Relaxed structures: P3221 CaIr2P2(10-10) on Pmn21 Ag3PS4(100)

1 cell of CaIr2P2(10-10) on 1 of Ag3PS4(100), with [1-210] along [001]; the film is strained by −1.5% and −2.6% in the plane and +2.7% along its normal. The learned potential PET-MAD placed the film on the substrate, for up to three pairs of terminations. DFT then relaxed up to 6 Å on each side of the interface, with the rest of the substrate held and the rest of the film rigid, and the same atoms of each slab alone.

The interface (18 Ag, 12 Ca, 24 Ir, 30 P and 24 S atoms), relaxed in r2SCAN+rVV10:
108
Lattice="6.4887 0 0 0 6.8547 0 0 0 60.48" pbc="T T F"
S 2.306 4.721 7.265
Ag 2.639 2.482 7.879
S 5.258 5.432 8.597
P 3.236 5.496 8.887
S 2.385 0.536 9.145
Ag 6.286 0.552 9.565
Ag 3.548 2.122 10.728
S 2.688 4.559 10.669
Ag 0.139 4.883 10.838
S 5.987 2.406 11.152
P 0.167 1.339 12.806
S 2.207 1.321 12.806
Ag 3.223 5.852 12.806
S 5.789 6.331 12.806
S 6.021 2.363 14.481
Ag 0.337 4.81 14.493
Ag 3.581 2.045 14.898
S 2.776 4.492 14.91
S 2.545 0.523 16.585
Ag 6.468 1.003 16.585
P 3.411 5.516 16.585
S 5.451 5.534 16.585
Ag 3.581 2.045 18.271
S 2.776 4.492 18.26
S 6.021 2.363 18.688
Ag 0.337 4.81 18.677
P 0.167 1.339 20.363
S 2.207 1.321 20.363
Ag 3.223 5.852 20.363
S 5.789 6.331 20.363
S 6.021 2.363 22.038
Ag 0.337 4.81 22.05
Ag 3.581 2.045 22.455
S 2.776 4.492 22.467
Ag 0.15 0.624 23.788
S 2.64 0.527 24.177
S 5.455 5.353 24.225
P 3.416 5.483 24.185
S 6.128 2.264 25.734
Ag 3.636 2.131 25.858
S 2.76 4.523 25.91
Ag 0.309 4.753 26.436
P 0.122 1.472 27.535
S 2.135 1.428 27.854
S 5.688 6.439 27.913
Ag 2.717 5.656 28.262
S 5.711 2.558 29.01
Ir 4.704 0.542 30.014
Ag 0.43 5.547 30.04
Ca 1.559 1.675 30.598
P 3.247 5.781 30.721
P 4.346 1.924 31.65
Ir 3.348 3.906 32.101
P 1.071 4.231 32.058
Ir 2.002 6.225 32.801
Ca 5.383 6.186 32.82
Ir 6.021 2.83 32.903
P 1.046 1.359 33.582
Ir 3.346 1.64 33.717
P 4.36 3.657 34.202
P 3.206 6.459 34.823
Ca 1.517 3.952 35.136
Ir 1.305 0.509 35.698
Ir 4.553 5.043 35.902
Ca 4.745 1.635 36.416
P 6.47 5.948 36.765
P 1.091 1.903 37.41
Ir 0.093 3.922 37.937
P 4.278 4.197 38.024
Ir 2.722 2.785 38.729
Ca 2.187 6.207 38.732
Ir 5.214 6.207 38.715
P 4.279 1.363 39.423
Ir 0.091 1.633 39.519
P 1.083 3.652 40.055
P 6.451 6.453 40.682
Ca 4.748 3.915 41.036
Ir 4.549 0.523 41.553
Ir 1.308 5.043 41.764
Ca 1.5 1.635 42.278
P 3.226 5.948 42.627
P 4.335 1.903 43.272
Ir 3.337 3.922 43.798
P 1.034 4.197 43.886
Ir 5.967 2.785 44.591
Ir 1.97 6.207 44.577
Ca 5.431 6.207 44.594
P 1.035 1.363 45.285
Ir 3.336 1.633 45.381
P 4.328 3.652 45.917
P 3.207 6.453 46.544
Ca 1.504 3.915 46.898
Ir 1.305 0.523 47.415
Ir 4.553 5.043 47.626
Ca 4.65 1.629 48.244
P 6.47 5.957 48.483
P 1.022 1.942 49.089
Ir 0.013 3.948 49.608
P 4.176 4.222 49.732
Ir 5.069 6.248 50.342
Ir 2.636 2.803 50.443
Ca 2.024 6.238 50.624
Ir 6.473 1.663 51.151
P 4.151 1.321 51.304
P 0.997 3.59 51.818
P 6.14 6.657 52.434
Ca 4.691 4.011 52.59
Ir 0.914 5.104 53.295

The strained slab of P3221 CaIr2P2(10-10) alone (12 Ca, 24 Ir and 24 P atoms), relaxed in r2SCAN+rVV10:
60
Lattice="6.4887 0 0 0 6.8547 0 0 0 38.4" pbc="T T F"
Ir 4.293 0.56 7.527
Ca 1.643 1.631 8.27
P 3.093 5.827 8.354
P 4.484 2.057 9.025
Ir 3.428 3.978 9.65
P 1.157 4.296 9.7
Ca 5.441 6.259 10.307
Ir 6.098 2.874 10.395
Ir 2.043 6.264 10.429
P 1.134 1.424 11.138
Ir 3.459 1.697 11.192
P 4.47 3.704 11.747
P 3.351 6.552 12.387
Ca 1.641 4.014 12.704
Ir 1.432 0.583 13.246
Ir 4.679 5.106 13.446
Ca 4.872 1.698 13.96
P 0.108 6.011 14.309
P 1.218 1.966 14.954
Ir 0.219 3.985 15.481
P 4.405 4.26 15.568
Ir 2.849 2.848 16.273
Ca 2.314 6.27 16.276
Ir 5.341 6.27 16.259
P 4.406 1.427 16.967
Ir 0.218 1.696 17.063
P 1.21 3.716 17.599
P 0.089 6.516 18.226
Ca 4.875 3.978 18.58
Ir 4.676 0.586 19.097
Ir 1.435 5.106 19.308
Ca 1.627 1.698 19.822
P 3.352 6.011 20.171
P 4.462 1.966 20.816
Ir 3.464 3.985 21.343
P 1.16 4.26 21.43
Ir 6.093 2.848 22.135
Ir 2.097 6.27 22.121
Ca 5.558 6.27 22.138
P 1.162 1.427 22.829
Ir 3.462 1.696 22.925
P 4.455 3.716 23.461
P 3.334 6.516 24.088
Ca 1.631 3.978 24.442
Ir 1.431 0.586 24.959
Ir 4.679 5.106 25.17
Ca 4.776 1.693 25.788
P 0.108 6.02 26.028
P 1.149 2.005 26.633
Ir 0.14 4.011 27.152
P 4.303 4.285 27.277
Ir 5.196 6.311 27.887
Ir 2.762 2.866 27.987
Ca 2.151 6.301 28.168
Ir 0.111 1.726 28.695
P 4.278 1.385 28.848
P 1.123 3.653 29.362
P 6.267 6.72 29.978
Ca 4.818 4.074 30.134
Ir 1.04 5.167 30.839
